Relaxed structures: Pn-3m SiC2N4(100) on I41/a ZrGeO4(001)

1 cell of SiC2N4(100) on 2 of ZrGeO4(001), with [001] along [110]; the film is strained by +3.7% and +3.7% in the plane and −7.9% along its normal. The learned potential PET-MAD placed the film on the substrate, for up to three pairs of terminations. DFT then relaxed up to 6 Å on each side of the interface, with the rest of the substrate held and the rest of the film rigid, and the same atoms of each slab alone.

The strained slab of Pn-3m SiC2N4(100) alone (12 C, 24 N and 6 Si atoms), relaxed in r2SCAN+rVV10:
42
Lattice="4.8685 4.8685 0 -4.8685 4.8685 0 0 0 30.24" pbc="T T F"
C -2.466 5.438 7.139
N -2.843 6.546 7.094
N -2.145 4.179 7.211
Si -0.887 3.535 7.975
N -0.885 1.918 8.251
C -0.359 0.888 8.618
N 0.286 4.439 8.762
C 0.376 5.653 8.907
N 0.08 9.57 8.966
N 0.552 6.825 9.066
Si 0.296 8.236 9.964
N -3.169 3.599 10.881
N -1.1 8.047 10.89
C -2.13 3.385 11.47
C 2.737 3.379 11.489
N -1.1 3.172 12.072
N 1.699 3.573 12.069
Si 0.3 3.378 13.009
N 0.506 1.978 13.947
N 0.087 4.781 13.942
C 0.298 0.949 14.544
C 0.282 5.818 14.526
N -4.779 4.784 15.126
N 0.489 6.848 15.118
Si 0.296 8.249 16.059
N -3.169 3.599 16.996
N -1.1 8.047 17.005
C -2.13 3.385 17.584
C 2.737 3.379 17.603
N -1.1 3.172 18.186
N 1.699 3.573 18.183
Si 0.294 3.396 19.078
N 0.123 4.818 19.981
N 0.448 2.073 20.104
C 0.137 5.94 20.37
C 0.083 1.058 20.618
N 0.234 7.112 20.724
N 4.598 4.904 21.167
Si -0.812 8.231 21.37
N 2.723 2.901 22.145
C 1.861 3.706 22.733
N 1.002 4.335 23.226
